Relaxed point defects in Lu2Mo4O15 (P21/c)

Each is one defect in a periodic cell, named by the atoms that it adds and removes. Nearby atoms may have rearranged, and its site needn't be the most stable one. Unless it was free, the lattice is the bulk crystal's, which may come from another functional.

One interstitial Br atom (BrLu8Mo16O60, charge -1), loosely relaxed in r2SCAN:
85
Lattice="-4.0483 0 -10.1052 6.7438 -9.4864 -0.008 -6.7438 -9.4864 0.008" pbc="T T T"
O -4.006 -9.569 -10.053
Mo -0.225 -7.093 -10.022
Mo -6.871 -6.996 -9.996
O -2.605 -12.976 -9.473
O -2.241 -3.541 -9.384
O -6.886 -11.123 -9.071
Br -4.431 -1.655 -9.104
O -1.102 -15.405 -9.024
O 0.629 -8.311 -9.04
O -6.07 -8.219 -8.961
O -0.618 -11.13 -8.901
O -1.113 -6.041 -8.949
Mo -3.695 -18.005 -8.634
O -3.71 -16.251 -8.63
O -3.728 -6.834 -8.622
Mo -3.682 -8.574 -8.492
O -8.751 -8.915 -8.331
O -2.009 -8.89 -8.162
O -5.01 -13.919 -8.018
O -5 -4.528 -7.963
Lu -2.762 -14.445 -7.847
Lu -2.734 -4.997 -7.812
Lu -6.807 -9.679 -7.372
Lu 0.069 -9.691 -7.333
O -4.548 -9.202 -7.11
O 2.214 -8.968 -7.13
O -0.774 -13.681 -6.901
O -0.767 -4.202 -6.885
Mo -5.836 -13.281 -6.621
Mo 0.904 -13.326 -6.603
O 0.95 -11.589 -6.475
O -5.825 -11.544 -6.525
O -3.387 -12.87 -6.294
O -3.404 -3.454 -6.277
O -1.637 -1.16 -6.133
O -2.599 -15.753 -6.041
O -1.562 -10.624 -6.044
O -7.093 -8.013 -5.952
O -2.605 -6.327 -6.028
O -0.321 -8.024 -5.909
Mo -2.532 -11.776 -5.163
Mo -2.564 -2.31 -5.191
Mo -1.543 -16.667 -4.974
O -5.403 -14.199 -5.047
O 1.314 -14.216 -5.015
Mo -1.514 -7.184 -4.935
O 3.007 -10.963 -4.184
O -3.706 -10.932 -4.161
O -1.48 -12.709 -4.097
O 4.249 -8.327 -4.065
O -1.498 -3.231 -4.148
O -2.442 -8.322 -3.986
O -0.694 -15.56 -3.86
O -0.697 -6.021 -3.853
O -4.969 -7.372 -3.595
O 1.708 -7.389 -3.597
Mo 1.726 -5.654 -3.483
Mo -4.992 -5.645 -3.439
O -3.336 -14.769 -3.215
O -3.336 -5.194 -3.147
O -6.265 -9.667 -2.973
O 0.429 -9.689 -2.967
Lu 2.697 -9.267 -2.789
Lu -4.065 -9.26 -2.744
Lu -1.335 -14.038 -2.311
Lu -1.319 -4.444 -2.267
O 0.878 -14.54 -2.053
O 0.902 -5.014 -2.08
O -2.061 -9.994 -1.796
O 4.678 -9.867 -1.802
O -0.381 -2.529 -1.794
O -0.361 -12.129 -1.594
Mo -0.378 -10.389 -1.584
Mo -0.374 -0.772 -1.558
O 2.008 -10.821 -1.275
O -2.879 -12.962 -1.173
O -4.729 -10.755 -1.143
O -3.828 -7.808 -1.078
O 2.701 -7.889 -1.025
O -1.777 -15.64 -0.855
O -2.86 -3.52 -0.923
O -1.617 -6.09 -0.793
O 0.172 -18.259 -0.412
Mo -3.858 -11.953 -0.141
Mo 2.698 -11.997 -0.117

One interstitial Br atom (BrLu8Mo16O60, charge +1), loosely relaxed in r2SCAN:
85
Lattice="-4.0483 0 -10.1052 6.7438 -9.4864 -0.008 -6.7438 -9.4864 0.008" pbc="T T T"
Mo -6.995 -7.059 -10.006
Mo -0.126 -7.045 -10.027
Br -4.705 -3.596 -9.695
O -2.473 -12.778 -9.305
O -6.641 -10.835 -9.207
O -1.165 -15.355 -9.101
O -0.21 -11.097 -9.136
O -1.043 -5.918 -9.051
O 0.682 -8.241 -8.965
O -1.972 -3.174 -9.002
O -6.114 -8.103 -8.869
O -3.631 -6.788 -8.664
Mo -3.669 -8.525 -8.562
Mo -3.69 -18.074 -8.521
O -3.701 -16.34 -8.539
O -1.995 -8.955 -8.316
O -8.762 -8.994 -8.249
O -4.979 -13.992 -7.997
O -4.942 -4.579 -7.971
Lu -2.74 -14.428 -7.847
Lu -2.577 -4.973 -7.788
Lu -0.056 -9.697 -7.377
Lu -6.718 -9.662 -7.318
O 2.209 -9.284 -7.168
O -4.496 -9.151 -7.151
O -0.702 -13.704 -6.873
O -0.691 -4.279 -6.757
Mo -5.758 -13.313 -6.588
O -5.782 -11.573 -6.587
Mo 0.946 -13.301 -6.541
O 0.931 -11.583 -6.496
O -3.377 -12.925 -6.274
O -3.396 -3.439 -6.263
O -8.312 -10.67 -6.095
O -1.608 -10.661 -6.104
O -2.629 -6.349 -6.071
O -2.588 -15.754 -6.034
O -0.36 -8.058 -5.939
O -7.082 -7.996 -5.906
Mo -2.567 -11.782 -5.162
Mo -2.553 -2.284 -5.171
O -5.342 -14.142 -4.961
O 1.312 -14.138 -4.963
Mo -1.552 -7.208 -4.967
Mo -1.518 -16.623 -4.943
O 2.999 -10.873 -4.253
O -3.781 -10.937 -4.217
O -1.518 -12.659 -4.054
O -2.442 -17.755 -3.983
O -2.493 -8.321 -3.997
O -1.53 -3.139 -4.016
O -0.651 -15.472 -3.866
O -0.721 -6.032 -3.918
O 1.708 -7.37 -3.612
O -5.101 -7.464 -3.524
Mo -5.082 -5.728 -3.417
Mo 1.746 -5.638 -3.429
O -3.389 -5.367 -3.232
O -3.327 -14.756 -3.09
O -6.322 -9.832 -2.995
O 0.414 -9.694 -3.015
Lu -4.051 -9.308 -2.751
Lu 2.659 -9.223 -2.818
Lu -1.319 -13.991 -2.258
Lu -1.446 -4.603 -2.344
O 0.823 -5.051 -2.071
O 0.906 -14.591 -1.989
O -2.09 -10.064 -1.881
O 4.703 -10.023 -1.872
O -0.293 -12.107 -1.565
Mo -0.388 -10.368 -1.619
Mo -0.379 -0.912 -1.586
O -0.404 -2.741 -1.436
O 3.635 -12.976 -1.226
O -4.743 -10.824 -1.151
O 1.97 -10.653 -1.19
O 2.853 -7.864 -1.055
O -2.815 -12.996 -0.999
O -4.017 -7.994 -0.948
O -1.784 -6.267 -0.944
O -1.609 -15.678 -0.848
Mo 2.747 -11.897 -0.169
O 0.009 -18.91 -0.086
Mo -3.695 -11.813 -0.062
O -0.061 -9.402 -0.044

One interstitial Br atom (BrLu8Mo16O60, charge +3), loosely relaxed in r2SCAN:
85
Lattice="-4.0483 0 -10.1052 6.7438 -9.4864 -0.008 -6.7438 -9.4864 0.008" pbc="T T T"
O -3.95 -9.576 -10.062
Mo -6.962 -7.1 -10.022
Mo -0.182 -7.078 -10.027
Br -4.664 -3.449 -9.831
O -2.411 -12.786 -9.285
O -2.737 -3.341 -9.328
O -7.075 -11.176 -9.06
O -1.132 -5.912 -9.112
O -0.278 -10.958 -9.015
O -6.099 -8.284 -8.988
O -7.842 -5.945 -9.034
O 0.687 -8.208 -8.939
O -3.754 -6.807 -8.615
Mo -3.704 -18.04 -8.53
O -3.709 -16.312 -8.51
Mo -3.678 -8.551 -8.502
O -8.777 -8.971 -8.294
O -1.992 -8.848 -8.177
O -4.923 -4.379 -8.156
O -4.93 -13.939 -8.038
Lu -2.7 -14.444 -7.807
Lu -2.615 -5.095 -7.732
Lu -6.763 -9.681 -7.331
Lu -0.032 -9.605 -7.266
O 2.239 -9.271 -7.166
O -4.527 -9.182 -7.121
O -0.62 -13.64 -6.946
O -0.721 -4.221 -6.923
Mo -5.773 -13.3 -6.656
Mo 1.008 -13.227 -6.566
O -5.775 -11.565 -6.602
O 0.961 -11.524 -6.445
O -3.33 -12.9 -6.272
O -3.431 -3.504 -6.279
O -1.626 -1.212 -6.151
O -2.517 -15.735 -6.021
O -1.57 -10.616 -6.034
O -2.662 -6.395 -6.017
O -7.074 -8.049 -5.899
O -0.248 -7.944 -5.921
Mo -2.572 -2.317 -5.196
O -5.371 -14.187 -5.057
Mo -2.549 -11.763 -5.136
O 1.29 -14.099 -4.991
Mo -1.508 -7.208 -4.958
Mo -1.485 -16.644 -4.929
O 2.991 -10.904 -4.284
O -3.767 -10.925 -4.183
O -2.463 -17.756 -3.999
O -1.509 -12.658 -4.031
O -2.37 -8.364 -3.982
O -1.513 -3.113 -4.027
O -0.708 -6.006 -3.928
O -0.611 -15.51 -3.838
O 1.695 -7.372 -3.613
O -4.948 -7.335 -3.559
Mo 1.76 -5.638 -3.498
Mo -5.064 -5.614 -3.407
O -3.313 -14.767 -3.177
O -3.405 -5.118 -3.144
O -6.302 -9.63 -3.019
O 0.446 -9.766 -2.911
Lu -3.994 -9.223 -2.804
Lu 2.648 -9.241 -2.848
Lu -1.361 -4.625 -2.405
Lu -1.348 -14.018 -2.268
O 0.875 -5.009 -2.12
O 0.872 -14.541 -1.978
O 4.692 -10.014 -1.94
O -2.1 -9.956 -1.768
Mo -0.382 -0.796 -1.67
O -0.429 -12.134 -1.458
Mo -0.434 -10.396 -1.539
O -0.257 -2.659 -1.514
O 2.18 -10.954 -1.299
O -4.682 -10.807 -1.253
O -3.009 -13.084 -1
O 2.826 -7.989 -1.016
O -4.04 -7.939 -0.977
O -1.699 -15.712 -0.88
O -1.756 -6.261 -0.947
O -2.527 -3.603 -0.629
Mo -4 -11.973 -0.139
O -6.743 -9.431 -0.112
Mo 2.882 -11.937 -0.036

One interstitial Br atom (BrLu8Mo16O60, atomic moments summing to 0.8 μB), loosely relaxed in r2SCAN:
85
Lattice="-4.0483 0 -10.1052 6.7438 -9.4864 -0.008 -6.7438 -9.4864 0.008" pbc="T T T"
O -4.034 -9.56 -10.068
Mo -0.207 -7.085 -10.004
Mo -6.89 -7.035 -9.981
O -2.361 -3.676 -9.522
O -2.435 -12.791 -9.285
O -0.21 -11.061 -9.062
O -1.125 -15.416 -9.041
O -7.042 -11.163 -9.036
O 0.653 -8.285 -9.003
O -6.065 -8.236 -8.937
O -1.122 -6.038 -8.947
Mo -3.648 -17.967 -8.659
O -3.749 -16.236 -8.639
O -3.71 -6.868 -8.583
Br -3.785 -1.851 -8.618
Mo -3.679 -8.608 -8.492
O -8.699 -8.769 -8.341
O -1.999 -8.967 -8.202
O -4.976 -13.898 -8.048
O -4.984 -4.549 -7.893
Lu -2.733 -14.419 -7.837
Lu -2.728 -5.033 -7.763
Lu -6.796 -9.693 -7.342
Lu 0.025 -9.699 -7.32
O 2.252 -9.13 -7.23
O -4.536 -9.245 -7.11
O -0.769 -13.699 -6.861
O -0.753 -4.197 -6.923
Mo -5.819 -13.291 -6.645
Mo 0.904 -13.348 -6.544
O -5.805 -11.556 -6.533
O 0.963 -11.606 -6.476
O -3.386 -12.922 -6.25
O -2.593 -15.778 -6.07
O -1.576 -10.665 -6.089
O -3.352 -3.561 -6.117
O -1.644 -1.194 -6.127
O -2.566 -6.387 -6.025
O -7.086 -8.04 -5.925
O -0.268 -8.05 -5.876
Mo -2.518 -11.807 -5.158
O 1.329 -4.75 -5.089
Mo -2.533 -2.328 -5.123
Mo -1.547 -16.676 -4.974
O 1.298 -14.239 -4.954
Mo -1.478 -7.211 -4.912
O -3.694 -10.958 -4.167
O 3.006 -10.962 -4.175
O -1.442 -12.696 -4.081
O 4.228 -8.329 -4.08
O -2.411 -8.349 -3.967
O -1.431 -3.147 -4.019
O -0.713 -15.576 -3.842
O -0.691 -6.024 -3.837
O -5.003 -7.431 -3.569
O 1.708 -7.367 -3.559
Mo 1.734 -5.629 -3.49
Mo -4.986 -5.698 -3.406
O -3.332 -14.728 -3.222
O -6.291 -9.811 -3.083
O -3.319 -5.279 -3.144
O 0.432 -9.728 -2.97
Lu -4.031 -9.285 -2.772
Lu 2.674 -9.26 -2.796
Lu -1.314 -14.042 -2.302
Lu -1.319 -4.485 -2.24
O 0.908 -4.955 -2.102
O 0.893 -14.591 -2.017
O 4.69 -9.919 -1.888
O -2.06 -10.048 -1.805
Mo -0.373 -10.419 -1.581
Mo -0.369 -0.811 -1.637
O -0.322 -12.16 -1.547
O -0.397 -2.559 -1.503
O -4.744 -10.776 -1.201
O 2.039 -10.772 -1.219
O -2.87 -12.944 -1.143
O -3.844 -7.87 -1.056
O 2.755 -7.905 -1.019
O -2.926 -3.554 -1.012
O -1.758 -15.627 -0.833
O -1.635 -6.133 -0.779
O 0.113 -18.461 -0.354
Mo -3.931 -11.983 -0.167
Mo 2.829 -11.925 -0.106

One interstitial Br atom (BrLu8Mo16O60, charge +2, atomic moments summing to 0.9 μB), loosely relaxed in r2SCAN:
85
Lattice="-4.0483 0 -10.1052 6.7438 -9.4864 -0.008 -6.7438 -9.4864 0.008" pbc="T T T"
Mo -6.979 -7.064 -10.01
Mo -0.132 -7.057 -10.025
Br -4.683 -3.474 -9.775
O -2.458 -12.777 -9.29
O -1.162 -15.387 -9.087
O -0.208 -11.088 -9.076
O -6.834 -10.978 -9.143
O -1.061 -5.929 -9.055
O -2.289 -3.277 -9.147
O 0.688 -8.246 -8.961
O -6.113 -8.16 -8.901
O -3.678 -6.794 -8.621
Mo -3.704 -18.064 -8.526
O -3.718 -16.335 -8.486
Mo -3.677 -8.538 -8.534
O -8.777 -8.99 -8.276
O -1.997 -8.932 -8.277
O -4.882 -4.417 -8.089
O -4.957 -13.964 -8.007
Lu -2.728 -14.433 -7.828
Lu -2.57 -5.045 -7.738
Lu -6.741 -9.664 -7.317
Lu -0.054 -9.677 -7.342
O 2.216 -9.319 -7.185
O -4.507 -9.173 -7.136
O -0.631 -13.682 -6.944
O -0.693 -4.248 -6.813
Mo -5.752 -13.298 -6.604
Mo 0.995 -13.256 -6.556
O -5.775 -11.561 -6.588
O 0.935 -11.553 -6.412
O -3.358 -12.92 -6.265
O -3.417 -3.476 -6.249
O -8.346 -10.681 -6.122
O -1.604 -10.648 -6.082
O -2.551 -15.727 -6.017
O -2.642 -6.391 -6.03
O -7.087 -8.018 -5.899
O -0.316 -8.035 -5.931
Mo -2.562 -2.294 -5.175
Mo -2.56 -11.777 -5.146
O 1.302 -14.158 -5.007
O -5.347 -14.142 -4.982
Mo -1.522 -7.224 -4.95
Mo -1.507 -16.629 -4.929
O 3.001 -10.885 -4.25
O -3.779 -10.937 -4.2
O -2.461 -17.751 -3.986
O -1.506 -12.659 -4.044
O -2.425 -8.345 -3.961
O -1.512 -3.12 -4.024
O -0.698 -6.023 -3.928
O -0.627 -15.494 -3.844
O 1.697 -7.365 -3.614
O -5.039 -7.428 -3.54
Mo -5.066 -5.696 -3.431
Mo 1.754 -5.633 -3.447
O -3.379 -5.293 -3.239
O -3.317 -14.765 -3.11
O -6.334 -9.727 -3.024
O 0.408 -9.723 -2.977
Lu -4.025 -9.281 -2.774
Lu 2.637 -9.22 -2.827
Lu -1.415 -4.619 -2.386
Lu -1.316 -14.004 -2.259
O 0.841 -5.028 -2.082
O 0.919 -14.564 -2.002
O 4.685 -10.012 -1.9
O -2.107 -10.067 -1.828
Mo -0.409 -10.391 -1.585
Mo -0.389 -0.839 -1.635
O -0.331 -12.13 -1.509
O -0.364 -2.698 -1.476
O -4.756 -10.837 -1.215
O 2.02 -10.728 -1.203
O 3.79 -13.022 -1.074
O 2.858 -7.891 -1.052
O -2.888 -13.029 -1.002
O -3.995 -7.977 -0.97
O -1.761 -6.229 -0.916
O -1.62 -15.68 -0.839
O 0.014 -18.87 -0.134
Mo -3.829 -11.885 -0.103
Mo 2.784 -11.91 -0.121
O -0.031 -9.46 -0.007
